Relaxed structures: amorphous SiO2/HfO2 with an oxide layer of 75% Y and 25% Ag

Each slab has the added oxide between SiO2 below and HfO2 above. Learned potentials melted, quenched and relaxed it. DFT then relaxed only its middle, for up to 12 steps.

A slab (Ag2Hf24O106Si24Y6), relaxed in r2SCAN:
162
Lattice="10.5 0 0 0 10.5 0 0 0 29" pbc="T T F"
O 0.985 2.749 5.167
O 1.237 5.369 5.293
O 4.037 5.784 5.365
O 2.121 0.061 5.541
O 10.129 0.573 5.542
O 2.299 7.861 5.519
O 9.185 4.072 5.749
Si 2.515 6.272 5.841
O 8.583 8.67 5.846
Si 1.067 1.28 5.876
O 7.373 2.01 5.929
Si 0.334 4.105 5.864
O 6.572 4.59 5.852
O 6.233 7.219 5.912
Si 5.492 5.781 6.178
Si 7.741 3.559 6.38
Si 1.964 9.177 6.416
O 6.373 9.893 6.386
Si 7.108 8.425 6.545
Si 9.562 9.841 6.454
Si 7.122 0.737 6.944
O 0.416 9.106 6.966
O 1.441 1.63 7.445
O 8.574 0.166 7.471
O 0.587 4.054 7.465
O 2.531 6.176 7.459
O 5.068 5.57 7.739
O 2.905 9.26 7.742
O 7.752 3.458 8.036
O 3.155 3.699 8.009
O 7.347 8.009 8.104
O 6.284 1.317 8.2
Si 1.657 3.068 8.181
Si 3.575 5.255 8.293
Si 6.944 2.504 9.097
O 10.268 0.845 9.371
Si 2.999 9.57 9.352
Si 7.849 8.281 9.6
O 9.376 8.815 9.578
O 1.505 2.889 9.74
O 3.476 0.532 9.799
O 3.3 5.641 9.837
O 5.745 3.238 9.926
O 4.107 8.513 9.976
O 1.471 9.312 10
Si 10.473 9.872 10.098
O 7.947 1.886 10.231
O 6.722 9.216 10.324
O 7.907 6.878 10.398
Si 9.436 1.434 10.65
Si 5.314 8.746 11.063
Si 1.214 2.998 11.303
O 10.095 2.707 11.423
Si 2.925 5.333 11.377
O 9.788 0.039 11.514
Si 5.651 3.823 11.459
Y 3.991 1.248 11.704
O 1.524 4.547 11.655
O 6.723 4.954 11.676
O 4.128 4.292 11.795
Si 7.147 6.507 11.771
O 5.739 7.344 11.814
O 4.838 9.852 12.129
O 2.027 1.97 12.203
O 2.751 6.66 12.258
O 5.839 2.543 12.428
O 8.124 6.629 13.033
O 1.694 8.79 13.471
O 8.419 3.739 13.642
Si 2.036 7.217 13.632
Ag 10.221 2.452 13.842
O 7.754 0.384 13.918
O 0.633 6.431 14.13
Hf 7.006 2.199 14.182
Ag 4.023 9.308 14.226
Hf 9.127 5.45 14.312
O 6.406 8.464 14.53
Y 0.325 9.884 14.777
O 5.23 1.36 14.892
O 3.111 6.938 14.854
Si 7.467 9.601 14.919
O 0.77 1.5 15.443
Y 5.592 6.587 15.446
O 8.883 9.065 15.475
O 5.001 4.562 15.732
O 7.744 5.659 15.74
O 7.555 2.604 15.974
O 10.174 4.614 15.977
Si 5.346 0.566 16.298
Y 1.436 6.269 16.32
O 1.146 8.807 16.345
O 6.816 10.291 16.32
O 2.398 4.367 16.435
O 4.279 9.866 16.532
Hf 0.937 2.997 16.724
Hf 8.119 4.115 17.118
Hf 4.331 3.662 17.299
O 5.321 1.658 17.518
O 5.878 7.404 17.547
O 2.601 2.271 17.728
O 9.705 2.85 17.85
O 2.689 7.446 17.902
Y 7.767 8.91 18.014
O 6.285 4.079 18.056
O 9.788 7.971 18.082
Hf 4.385 8.718 18.282
Hf 1.096 8.984 18.287
O 0.514 0.327 18.701
O 0.877 5.534 18.687
O 3.982 4.976 18.836
O 8.388 5.311 18.76
O 8.142 0.336 18.854
O 2.879 9.897 19.014
O 5.796 9.876 19.047
Hf 6.243 1.293 19.416
Hf 9.583 1.609 19.431
Y 6.193 5.923 19.353
Hf 2.512 1.317 19.466
Hf 2.6 6.21 19.521
Hf 9.704 6.553 19.485
O 7.88 7.611 19.929
O 4.376 2.124 19.951
O 0.927 2.455 20.049
O 7.804 2.519 20.018
O 4.345 7.47 19.953
O 1.001 7.742 20.023
O 2.632 1.163 21.619
O 6.141 1.167 21.617
O 9.642 1.166 21.613
O 2.63 6.415 21.621
O 6.139 6.42 21.617
O 9.636 6.419 21.623
O 2.634 3.687 21.819
O 6.137 3.691 21.809
O 9.635 3.693 21.811
O 2.644 8.94 21.816
O 6.144 8.943 21.808
O 9.647 8.941 21.816
Hf 0.883 2.573 22.102
Hf 4.387 2.575 22.105
Hf 7.888 2.575 22.098
Hf 0.893 7.824 22.109
Hf 4.393 7.826 22.103
Hf 7.893 7.826 22.104
Hf 2.635 5.158 23.204
Hf 6.138 5.16 23.198
Hf 9.636 5.159 23.204
Hf 2.645 10.409 23.205
Hf 6.146 10.408 23.199
Hf 9.646 10.412 23.2
O 0.888 1.198 23.574
O 4.39 1.2 23.573
O 7.897 1.2 23.568
O 0.881 4.007 23.631
O 4.389 4.011 23.629
O 7.885 4.009 23.627
O 0.887 6.448 23.581
O 4.386 6.45 23.57
O 7.884 6.452 23.576
O 0.898 9.256 23.637
O 4.399 9.259 23.631
O 7.893 9.259 23.629

A slab (Ag2Hf24O106Si24Y6), relaxed in r2SCAN:
162
Lattice="10.5 0 0 0 10.5 0 0 0 29" pbc="T T F"
O 5.09 1.649 5.324
O 2.459 2.173 5.34
O 3.092 10.142 5.307
O 7.808 2.2 5.589
O 2.63 7.328 5.614
Si 3.602 1.123 5.809
O 10.441 2.784 5.904
O 6.095 4.151 5.851
Si 6.279 2.517 6.041
O 2.141 4.635 5.997
O 9.418 0.23 6.067
O 0.182 6.115 6.059
Si 1.507 3.139 6.236
Si 3.26 8.761 6.157
Si 9.194 1.832 6.365
Si 1.749 6.162 6.39
O 4.846 8.746 6.38
O 8.343 5.433 6.496
O 9.32 8.074 6.624
Si 6.777 5.261 6.841
O 6.265 6.781 6.796
O 7.219 9.412 6.919
Si 9.443 6.507 6.995
Si 8.832 9.543 7.02
Si 6.088 8.315 7.286
O 3.617 1.126 7.44
O 6.202 2.205 7.64
O 2.619 8.9 7.635
O 1.699 2.822 7.831
O 8.988 1.961 7.99
O 1.749 6.509 7.997
O 6.53 4.688 8.341
Si 3.077 2.262 8.467
O 9.324 9.931 8.519
O 4.138 3.494 8.567
O 9.465 6.393 8.627
Si 5.746 3.326 8.718
Si 2.61 7.685 8.709
O 5.972 8.357 8.919
O 3.969 6.852 9.023
Si 9.456 0.916 9.102
O 2.818 1.681 9.914
Si 5.229 7.31 9.956
O 6.274 2.711 10.067
O 1.939 8.247 10.051
Si 9.394 6.412 10.274
O 10.074 1.233 10.448
O 6.084 6.066 10.492
O 8.458 5.18 10.737
O 0.409 6.272 10.841
O 8.845 7.745 11.116
O 4.671 7.984 11.315
Si 1.353 7.487 11.358
Si 2.943 1.847 11.557
Si 7.077 5.408 11.611
Si 5.986 2.563 11.651
O 4.383 2.532 11.861
O 2.675 0.347 12.097
O 6.781 1.335 12.209
O 1.776 2.714 12.234
O 6.516 3.995 12.228
O 0.514 8.596 12.203
O 2.483 6.806 12.267
Y 0.517 0.729 12.422
Ag 4.947 10.249 12.38
Si 9.372 8.517 12.509
Si 4.034 7.266 12.689
O 8.981 10.048 12.65
O 7.332 6.19 12.969
O 4.581 5.854 13.173
Ag 9.193 5.275 13.617
O 4.04 8.41 13.76
Y 2.66 4.685 13.983
O 9.268 7.819 13.997
O 10.121 1.732 14.085
Y 7.615 0.727 14.169
O 0.416 4.33 14.177
O 5.465 0.508 14.563
Y 6.114 4.891 14.605
O 4.372 3.672 14.702
Si 0.309 2.915 14.937
O 7.149 9.068 14.932
O 7.135 2.984 15.197
Si 8.23 7.934 15.29
O 1.884 2.764 15.487
Y 4.878 9.105 15.546
O 2.732 6.032 15.65
O 7.539 6.477 15.6
Y 4.332 1.827 15.736
O 3.15 10.455 15.965
O 8.352 0.72 16.267
O 10.03 3.005 16.375
O 8.788 8.268 16.809
Hf 8.137 2.72 16.875
O 5.869 5.14 17.202
O 5.877 0.876 17.3
O 3.652 8.237 17.295
Hf 1.705 3.034 17.543
O 0.79 4.981 17.493
Hf 2.373 6.431 17.484
O 1.125 8.229 17.487
O 6.277 8.323 17.502
O 0.895 1.033 17.572
Hf 7.403 6.417 17.697
Hf 2.312 9.957 17.656
Hf 7.516 10.061 17.668
O 8.405 4.534 17.92
O 3.358 1.821 17.957
O 3.192 4.378 17.98
O 8.326 1.708 18.618
Hf 4.892 4.834 18.94
Hf 4.934 1.165 19.045
Hf 10.07 4.968 19.036
O 8.931 6.706 19.03
Hf 4.839 8.243 18.999
Hf 10.284 8.214 18.973
O 8.995 9.784 18.987
Hf 10.116 1.033 19.105
O 3.716 6.547 19.125
O 3.694 9.97 19.155
O 0.567 3.018 19.358
O 5.743 3.017 19.456
O 0.922 6.508 19.538
O 6.234 6.48 19.462
O 6.251 10.015 19.505
O 0.96 9.918 19.552
O 4.979 1.241 21.169
O 10.229 1.246 21.157
O 4.974 4.736 21.171
O 10.224 4.741 21.157
O 4.976 8.232 21.17
O 10.227 8.243 21.159
O 2.258 1.24 21.353
O 7.507 1.239 21.362
O 2.254 4.745 21.355
O 7.501 4.736 21.371
O 2.256 8.243 21.355
O 7.504 8.238 21.366
Hf 1.141 2.992 21.636
Hf 1.14 6.493 21.639
Hf 1.141 9.993 21.639
Hf 6.39 2.986 21.657
Hf 6.39 6.487 21.657
Hf 6.393 9.988 21.653
Hf 3.724 1.239 22.75
Hf 8.982 1.239 22.748
Hf 8.982 4.737 22.749
Hf 8.98 8.239 22.749
Hf 3.723 4.74 22.751
Hf 3.723 8.239 22.751
O 5.02 2.986 23.13
O 10.277 2.992 23.115
O 5.021 6.484 23.13
O 10.276 6.49 23.116
O 5.019 9.989 23.12
O 10.275 9.994 23.114
O 2.578 2.991 23.166
O 7.834 2.986 23.183
O 2.577 6.493 23.17
O 7.836 6.49 23.179
O 2.577 9.991 23.173
O 7.834 9.99 23.179

A slab (Ag2Hf24O106Si24Y6), relaxed in r2SCAN:
162
Lattice="10.5 0 0 0 10.5 0 0 0 29" pbc="T T F"
O 4.387 8.602 5.203
O 2.157 7.042 5.343
O 7.006 9.18 5.368
O 1.742 9.541 5.421
O 4.971 0.527 5.613
O 9.665 8.575 5.63
Si 2.89 8.423 5.778
Si 5.517 9.542 5.919
O 10.315 5.756 6.022
O 5.868 2.868 6.057
O 2.182 4.626 6.082
O 7.888 6.806 6.126
O 10.125 0.453 6.15
O 8.047 4.34 6.227
Si 8.16 8.385 6.201
Si 0.329 9.527 6.24
Si 1.388 6 6.32
O 3.144 2.26 6.365
Si 4.702 1.822 6.524
O 0.4 2.81 6.541
Si 8.85 5.644 6.691
Si 1.938 3.24 6.845
Si 7.188 3.207 6.949
Si 9.874 1.693 7.122
O 8.286 2.009 7.105
O 3.113 8.473 7.395
O 5.635 9.435 7.533
O 8.072 8.752 7.796
O 0.643 9.047 7.778
O 1.496 6.551 7.851
O 4.987 1.571 8.117
O 8.966 5.626 8.315
Si 1.843 8.073 8.319
O 1.97 3.516 8.43
O 6.578 3.609 8.419
O 10.328 1.296 8.607
Si 6.776 9.222 8.66
Si 5.497 2.689 9.184
O 7.314 10.465 9.576
O 4.176 3.393 9.715
O 6.014 8.226 9.716
Si 2.603 3.053 9.824
Si 9.053 5.576 9.935
O 2.167 8.216 9.864
O 2.001 1.566 10.116
Si 0.344 1.333 10.156
O 0.126 5.455 10.375
O 6.143 2.085 10.519
O 8.614 7.086 10.456
O 8.218 4.482 10.748
O 0.059 10.36 10.805
Si 6.839 0.717 10.941
O 10.153 2.448 11.06
O 2.225 3.982 11.052
Si 5.604 8.54 11.238
Si 2.495 7.904 11.404
Si 1.21 5.108 11.496
O 4.11 8.091 11.648
O 5.723 10.146 11.576
O 2.113 6.412 11.803
Si 8.392 7.404 12.015
O 7.8 1.065 12.175
O 6.814 7.965 12.201
O 1.605 8.923 12.312
Si 0.149 9.766 12.306
Y 8.797 3.317 12.412
O 9.341 8.706 12.512
O 0.574 4.545 12.897
O 8.69 6.232 13.033
O 0.188 0.291 13.508
Ag 3.2 10.267 13.485
Y 7.122 9.894 13.724
Si 1.095 4.912 14.456
O 1.277 6.522 14.519
O 5.205 10.034 14.579
Y 9.552 7.049 14.905
O 7.707 3.445 15.014
O 2.293 3.994 14.98
O 7.62 8.28 15.119
O 10.16 4.752 15.202
O 8.11 0.447 15.373
Y 0.433 0.413 15.73
O 2.458 10.232 15.672
Ag 2.688 7.334 15.813
O 10.065 8.889 15.813
O 4.549 1.745 16.296
Y 6.846 1.889 16.443
Hf 4.311 10.088 16.386
Hf 8.743 4.243 16.525
Hf 3.09 3.043 16.641
Hf 8.253 9.405 16.626
O 8.497 6.313 16.914
O 1.293 2.204 16.952
O 9.174 2.451 17.13
O 4.228 7.992 17.126
O 3.9 4.798 17.34
O 6.258 10.163 17.272
Y 5.676 6.182 17.503
O 6.877 4.012 17.711
O 9.846 0.005 17.76
O 10.434 4.57 18.022
O 7.381 8.098 18.198
O 3.418 10.164 18.332
Si 8.653 7.088 18.406
O 7.448 1.347 18.622
Hf 0.068 2.583 18.587
O 10.146 7.746 18.595
O 3.22 2.73 18.687
Hf 3.456 8.105 19.12
O 2.107 6.432 19.237
O 4.674 6.441 19.279
Hf 3.417 4.741 19.418
Hf 6.65 10.157 19.427
Hf 6.887 2.988 19.522
Hf 10.467 9.788 19.477
O 1.105 1.092 19.579
Hf 0.225 5.702 19.628
O 8.654 6.034 19.589
Hf 3.305 1.017 19.741
O 5.312 1.232 19.875
O 8.809 3.285 19.988
O 1.448 3.993 20.009
O 1.755 8.957 20.028
O 5.069 8.98 20.023
O 5.145 3.905 20.078
O 8.551 9.477 20.054
O 3.377 5.116 21.659
O 6.878 5.112 21.658
O 10.376 5.115 21.657
O 3.383 10.361 21.654
O 6.878 10.364 21.657
O 10.384 10.366 21.653
O 3.38 2.588 21.845
O 6.875 2.587 21.849
O 6.882 7.834 21.846
O 10.377 2.59 21.851
O 3.377 7.836 21.855
O 10.374 7.838 21.852
Hf 1.628 3.705 22.137
Hf 5.126 3.707 22.14
Hf 8.626 3.705 22.14
Hf 1.627 8.952 22.137
Hf 5.13 8.953 22.138
Hf 8.627 8.955 22.137
Hf 3.38 1.117 23.236
Hf 6.876 1.119 23.24
Hf 10.379 1.117 23.238
Hf 3.374 6.366 23.245
Hf 6.878 6.368 23.242
Hf 10.373 6.367 23.243
O 1.625 5.071 23.613
O 5.124 5.075 23.614
O 8.625 5.075 23.613
O 1.632 10.321 23.609
O 5.131 10.324 23.611
O 8.631 10.328 23.605
O 1.631 2.263 23.661
O 5.125 2.268 23.668
O 8.625 2.268 23.667
O 1.621 7.513 23.667
O 5.13 7.516 23.665
O 8.623 7.519 23.672

A slab (Ag2Hf24O106Si24Y6), relaxed in r2SCAN:
162
Lattice="10.5 0 0 0 10.5 0 0 0 29" pbc="T T F"
O 1.002 2.716 5.245
O 2.104 0.169 5.308
O 2.278 7.878 5.267
O 9.487 4.816 5.362
O 1.642 5.239 5.374
O 3.65 2.209 5.51
O 10.461 9.365 5.569
Si 0.465 4.179 5.787
Si 1.547 9.244 5.849
Si 2.14 1.703 5.86
O 7.857 9.764 5.916
O 6.905 5.936 6.01
O 4.192 6.049 5.952
Si 2.596 6.413 5.972
O 9.032 7.354 5.953
O 5.622 3.816 6.109
Si 8.516 5.862 6.223
O 6.033 1.217 6.282
Si 9.152 8.893 6.381
Si 4.952 2.414 6.458
Si 5.515 5.344 6.625
Si 6.982 0.121 6.984
O 0.287 3.91 7.377
O 2.01 1.713 7.496
O 2.138 6.531 7.527
O 1.738 9.137 7.452
O 8.753 5.523 7.787
O 6.092 9.52 7.814
O 8.085 0.843 7.967
O 4.447 2.524 8.008
O 9.304 9.105 8.017
O 5.449 5.414 8.261
Si 2.284 7.912 8.349
O 3.814 0.083 8.376
Si 3.244 1.565 8.538
Si 9.769 4.477 8.477
O 3.886 8.082 8.598
Si 4.805 9.402 8.785
Si 8.972 10.376 8.929
O 8.966 3.328 9.249
O 0.186 5.389 9.532
O 10.192 0.638 9.652
O 1.398 8.092 9.659
Si 5.693 5.536 9.86
O 2.808 1.678 10.09
O 7.95 10.03 10.108
O 5.878 7.062 10.226
O 5.269 9.587 10.336
O 7.043 4.746 10.518
O 4.356 4.867 10.5
Y 7.556 2.389 10.558
Hf 7.117 8.428 10.953
Si 0.47 5.54 11.119
O 8.454 7 11.073
Si 1.074 8.545 11.165
Si 10.072 0.601 11.318
Si 2.334 0.888 11.428
O 2.353 9.7 11.422
O 1.843 4.721 11.482
Si 8.127 5.536 11.647
O 10.308 9.477 11.585
O 9.631 4.872 11.812
Si 3.412 4.981 11.81
O 0.776 7.058 11.765
O 0.89 1.368 11.871
O 8.809 1.367 11.874
O 5.772 1.982 11.942
O 3.583 6.465 12.437
Y 4.78 9.872 12.473
O 3.42 1.242 12.582
O 6.574 8.868 12.72
O 3.922 3.842 12.86
Si 4.618 2.387 12.982
O 7.316 5.427 12.992
O 3.675 8.714 13.905
Si 3.561 7.064 13.962
O 4.949 1.99 14.512
O 2.125 6.908 14.703
O 4.789 6.436 14.776
Ag 1.102 5.066 15.039
Y 6.9 5.939 15
O 0.394 3.047 15.473
O 0.209 9.555 15.48
Y 2.176 9.136 15.635
O 2.516 1.087 15.726
O 8.395 4.552 15.923
O 8.413 7.279 15.914
Si 1.456 2.16 16.339
Hf 4.358 2.065 16.46
Ag 3.563 5.658 16.561
Y 9.111 9.241 16.645
Hf 9.172 3.006 16.855
O 5.389 3.609 16.969
O 8.057 1.246 17.102
O 2.556 3.159 17.122
O 0.327 1.468 17.31
O 2.96 7.953 17.29
O 6.448 6.046 17.386
Hf 8.442 6.045 17.581
O 5.133 0.742 17.702
O 10.402 4.303 17.905
O 0.224 7.826 18.081
O 7.964 4.09 18.414
O 7.982 7.976 18.398
O 2.467 0.678 18.643
Hf 5.851 4.249 18.833
O 4.069 5.522 18.808
Y 5.775 7.692 18.925
O 9.322 10.102 18.955
Hf 7.639 0.903 19.051
Hf 2.646 4.14 19.142
Hf 2.226 7.818 19.057
Hf 0.547 0.845 19.217
O 9.29 2.111 19.422
O 4.115 2.876 19.403
Hf 4.216 0.516 19.478
O 3.926 9.015 19.487
O 9.276 6.091 19.594
Hf 9.656 4.106 19.722
Hf 9.564 8.103 19.653
O 6.549 2.422 19.817
O 1.596 5.951 19.82
O 6.463 9.826 19.773
O 1.155 2.783 19.882
O 6.444 5.928 19.931
O 1.054 9.364 19.911
O 2.761 0.778 21.463
O 8.008 0.774 21.451
O 2.764 4.276 21.47
O 8.011 4.281 21.453
O 2.761 7.771 21.463
O 8.01 7.773 21.457
O 0.237 0.777 21.652
O 5.482 0.767 21.651
O 0.238 4.273 21.657
O 5.487 4.27 21.66
O 0.236 7.774 21.651
O 5.485 7.767 21.657
Hf 6.598 2.518 21.935
Hf 1.356 6.024 21.948
Hf 6.604 6.02 21.945
Hf 1.353 9.524 21.942
Hf 6.599 9.519 21.94
Hf 1.355 2.525 21.951
Hf 4.017 0.766 23.048
Hf 9.264 0.773 23.037
Hf 9.265 4.273 23.04
Hf 4.017 7.765 23.048
Hf 9.268 7.774 23.039
Hf 4.02 4.267 23.053
O 2.725 2.518 23.426
O 7.973 2.526 23.402
O 2.725 6.026 23.425
O 7.975 6.025 23.419
O 2.726 9.523 23.414
O 7.973 9.529 23.409
O 5.169 2.513 23.47
O 10.413 2.522 23.472
O 5.169 6.015 23.475
O 10.415 6.026 23.466
O 5.168 9.516 23.473
O 10.414 9.524 23.465

A slab (Ag2Hf24O106Si24Y6), relaxed in r2SCAN:
162
Lattice="10.5 0 0 0 10.5 0 0 0 29" pbc="T T F"
O 3.56 4.599 5.246
O 1.228 3.155 5.449
O 6.222 5.467 5.5
O 5.62 2.829 5.572
O 1.014 5.761 5.599
O 0.452 0.403 5.844
Si 5.069 4.354 5.893
Si 2.032 4.522 5.898
O 8.871 6.285 5.914
O 6.392 0.08 5.957
O 6.923 8.059 6.022
O 0.21 8.219 6.104
Si 7.275 6.494 6.255
Si 0.953 1.858 6.41
Si 10.4 6.647 6.4
Si 6.131 1.59 6.524
Si 7.186 9.444 6.836
Si 10.399 9.663 6.776
O 8.786 9.761 6.947
O 2.431 1.623 7.019
O 7.603 1.926 7.084
O 10.278 2.245 7.464
O 4.848 4.446 7.5
O 2.263 4.556 7.51
O 5.017 1.381 7.678
O 8.531 4.134 7.839
O 7.056 6.276 7.847
Si 8.781 2.547 7.971
O 0.083 6.417 8.01
Si 3.51 1.493 8.212
O 0.661 9.747 8.222
O 6.623 9.384 8.371
Si 3.548 4.322 8.469
Si 7.683 5.137 8.778
O 3.064 0.186 9.021
O 3.448 2.837 9.116
O 0.367 4.065 9.396
Si 10.484 5.635 9.423
O 8.969 2.177 9.52
Si 1.448 10.481 9.457
O 3.416 5.408 9.662
O 1.062 1.566 9.845
O 8.881 5.791 9.758
O 6.786 4.352 9.913
Si 6.865 9.419 9.955
Si 10.382 2.704 10.191
O 7.1 0.475 10.303
O 1.002 6.36 10.489
O 8.148 8.578 10.485
O 1.113 9.583 10.692
O 5.487 9.016 10.79
Si 2.472 5.718 11.017
Si 6.528 3.641 11.436
Ag 7.322 6.797 11.403
Y 3.007 2.457 11.485
O 5.011 3.251 11.551
O 10.188 3.031 11.697
Si 7.53 0.803 11.843
O 2.243 4.381 11.805
Y 10.001 8.865 11.799
O 7.483 2.406 11.904
O 3.807 0.386 12.017
O 3.212 6.811 11.976
Si 5.029 9.857 12.13
O 9.027 0.26 12.165
O 7.061 4.716 12.569
O 6.384 0.026 12.725
O 1.62 1.453 12.823
O 5.603 6.627 13.03
O 1.432 8.747 13.094
O 4.344 8.839 13.243
Si 4.112 7.215 13.258
Y 9.992 1.936 13.503
Hf 2.471 0.002 13.763
Si 6.555 5.583 13.854
O 9.776 8.196 14.224
Si 0.893 7.953 14.414
O 7.801 6.309 14.511
O 8.165 1.185 14.61
O 1.088 6.403 14.713
O 3.709 6.913 14.785
O 4.022 0.465 14.928
O 5.674 4.87 15.001
O 10.065 3.426 15.097
O 1.031 0.89 15.184
O 2.628 3.49 15.368
O 1.752 8.863 15.514
Hf 8.465 7.675 15.794
O 6.835 8.848 15.827
Hf 2.479 5.578 15.904
Ag 8.149 3.501 16.09
Hf 7.761 0.254 16.192
Hf 0.95 2.897 16.283
Y 4.517 9.251 16.316
Y 4.24 2.163 16.483
O 9.411 9.495 16.517
Si 5.636 4.879 16.671
Hf 0.813 10.125 16.812
O 6.154 3.391 17.015
O 4.07 4.804 17.085
O 2.992 0.292 17.215
O 5.826 0.443 17.221
O 1.205 4.649 17.263
O 6.251 6.22 17.345
O 9.259 6.662 17.284
O 8.508 1.471 17.491
O 2.54 6.84 17.538
O 0.554 1.455 17.673
O 2.945 2.678 18.289
O 4.459 8.618 18.603
O 1.53 9.381 18.664
O 9.552 3.842 18.844
O 7.02 8.799 18.927
Y 2.661 4.7 18.981
Hf 9.574 5.778 18.985
Hf 2.439 0.92 19.065
Hf 9.438 1.917 19.187
Hf 6.056 7.122 19.183
Hf 2.646 7.825 19.205
Hf 6.097 10.489 19.196
O 0.96 6.197 19.721
O 4.281 0.655 19.814
O 7.706 0.966 19.83
O 7.751 6.138 19.771
O 4.176 6.234 19.759
O 0.633 1.081 19.938
O 2.498 2.297 21.44
O 6 2.3 21.437
O 9.492 2.303 21.441
O 2.514 7.546 21.433
O 6.007 7.549 21.433
O 9.5 7.551 21.44
O 2.506 5.019 21.633
O 6.006 5.021 21.635
O 9.506 5.024 21.643
O 2.503 10.271 21.629
O 6.007 10.274 21.628
O 9.505 10.273 21.631
Hf 0.753 0.886 21.922
Hf 4.254 0.888 21.918
Hf 7.754 0.892 21.92
Hf 0.758 6.134 21.923
Hf 4.258 6.137 21.919
Hf 7.754 6.14 21.925
Hf 2.504 3.55 23.025
Hf 6.003 3.551 23.025
Hf 9.502 3.551 23.03
Hf 2.508 8.799 23.018
Hf 6.007 8.802 23.017
Hf 9.505 8.803 23.023
O 0.748 2.255 23.396
O 4.253 2.257 23.392
O 7.747 2.258 23.398
O 0.763 7.505 23.39
O 4.262 7.507 23.391
O 7.752 7.509 23.397
O 0.756 9.946 23.448
O 4.255 9.95 23.443
O 7.757 9.952 23.445
O 0.758 4.697 23.455
O 4.252 4.7 23.451
O 7.753 4.701 23.455

A slab (Ag2Hf24O106Si24Y6), relaxed in r2SCAN:
162
Lattice="10.5 0 0 0 10.5 0 0 0 29" pbc="T T F"
O 8.038 7.598 5.241
O 1.297 8.131 5.326
O 9.515 9.741 5.263
O 1.614 5.299 5.443
O 1.598 0.231 5.49
O 8.597 4.931 5.626
O 2.584 2.646 5.74
O 6.602 9.758 5.72
Si 0.568 9.525 5.824
Si 8.099 9.102 5.87
O 4.185 0.449 6.201
O 0.085 3.268 6.238
Si 1.607 3.85 6.248
Si 8.619 6.443 6.205
Si 1.216 6.733 6.167
Si 2.69 1.112 6.323
O 10.165 6.702 6.606
Si 9.147 3.828 6.702
O 7.977 2.748 6.868
Si 5.559 10.349 6.859
O 0.426 9.484 7.45
O 2.138 6.81 7.502
O 8.351 9.051 7.482
O 6.371 1.012 7.606
O 7.773 6.522 7.577
O 2.039 4.202 7.766
O 2.243 1.185 7.893
O 9.152 0.88 8.068
Si 7.746 1.691 8.063
O 5.19 9.317 8.091
O 9.245 4.48 8.21
Si 9.56 9.828 8.238
Si 2.451 5.575 8.514
O 6.657 4.666 8.837
Si 8.066 5.465 8.758
O 4.051 5.562 8.76
Si 2.368 1.029 9.464
O 7.527 2.164 9.588
Si 5.292 5.014 9.608
Si 5.568 9.302 9.707
O 9.902 9.541 9.755
O 1.689 5.515 9.917
O 2.267 10.007 9.855
O 6.889 8.421 10.005
O 8.296 6.199 10.188
O 5.807 0.309 10.251
O 2.594 2.154 10.478
O 4.341 8.732 10.611
O 5.522 6.181 10.744
O 4.784 3.954 10.775
Si 7 1.284 10.872
Si 7.678 7.451 11.054
O 1.925 7.709 11.085
Si 2.816 9.021 11.055
O 8.209 0.283 11.324
Si 9.42 9.735 11.292
Si 1.802 6.12 11.425
O 8.973 8.235 11.683
Si 4.777 5.21 11.869
O 6.489 2.134 12.081
O 3.25 5.662 12.136
O 0.098 10.258 12.242
Ag 3.82 1.712 12.274
O 0.653 5.654 12.387
O 6.869 7.307 12.452
O 2.661 9.744 12.495
O 5.66 5.09 13.209
Ag 2.19 3.727 13.396
Si 1.213 9.761 13.367
Si 6.659 6.339 13.761
O 0.879 8.312 13.894
O 4.621 0.864 14.092
O 8.066 5.718 14.218
Y 6.52 2.173 14.287
Y 10.334 6.508 14.296
O 1.29 0.43 14.478
Y 5.815 9.424 14.536
O 7.479 0.219 14.672
O 5.925 7.242 14.834
O 8.456 2.83 14.954
O 1.22 5.019 15.124
Y 9.494 0.931 15.437
Y 3.146 0.893 15.727
O 2.844 3.045 15.755
O 5.99 3.055 16.247
Si 1.512 3.844 16.167
Y 8.085 4.519 16.169
O 4.646 9.74 16.233
O 0.288 2.767 16.336
O 9.991 9.539 16.347
O 9.64 6.273 16.401
O 3.964 1.158 17.845
O 1.476 4.46 17.774
O 9.229 1.102 17.876
O 1.346 0.908 18.004
O 6.772 4.873 17.984
O 6.463 0.868 18.081
Hf 5.296 2.751 18.075
O 9.353 4.3 18.101
O 4.185 4.561 18.06
Hf 0.031 6.125 18.131
O 3.921 7.836 18.05
O 1.02 7.932 18.122
O 6.476 8.005 18.054
Hf 0.055 9.792 18.133
Hf 5.149 9.693 18.167
Hf 10.461 2.606 18.421
Hf 5.183 6.284 18.475
O 8.999 6.46 19.386
O 8.96 9.573 19.38
Hf 7.836 0.935 19.495
Hf 2.694 1.006 19.559
Hf 2.759 4.467 19.581
Hf 7.913 4.475 19.592
Hf 2.541 7.962 19.552
Hf 7.704 8.019 19.625
O 3.754 9.758 19.643
O 3.796 2.729 19.788
O 6.518 2.846 19.824
O 9.005 2.639 19.889
O 1.265 6.09 19.946
O 1.268 2.764 19.977
O 3.795 6.223 19.959
O 1.271 9.726 20.032
O 6.497 6.239 20.085
O 6.487 9.729 20.057
O 2.394 0.977 21.68
O 7.644 0.977 21.684
O 2.392 4.477 21.682
O 7.644 4.477 21.686
O 2.394 7.977 21.679
O 7.646 7.976 21.685
O 5.116 0.977 21.877
O 10.366 0.977 21.873
O 5.114 4.475 21.876
O 10.364 4.478 21.877
O 5.118 7.976 21.876
O 10.365 7.978 21.876
Hf 0.98 2.728 22.164
Hf 6.232 2.727 22.169
Hf 0.979 6.228 22.163
Hf 6.231 6.225 22.167
Hf 0.981 9.727 22.161
Hf 6.232 9.726 22.166
Hf 3.644 0.975 23.266
Hf 8.897 0.975 23.268
Hf 3.643 4.474 23.267
Hf 8.894 4.476 23.27
Hf 3.644 7.976 23.264
Hf 8.895 7.977 23.269
O 2.349 2.728 23.639
O 7.601 2.729 23.644
O 2.348 6.231 23.637
O 7.599 6.228 23.643
O 2.35 9.73 23.636
O 7.6 9.729 23.642
O 4.791 2.726 23.694
O 10.042 2.725 23.69
O 4.789 6.224 23.689
O 10.041 6.227 23.691
O 4.791 9.725 23.689
O 10.043 9.727 23.689
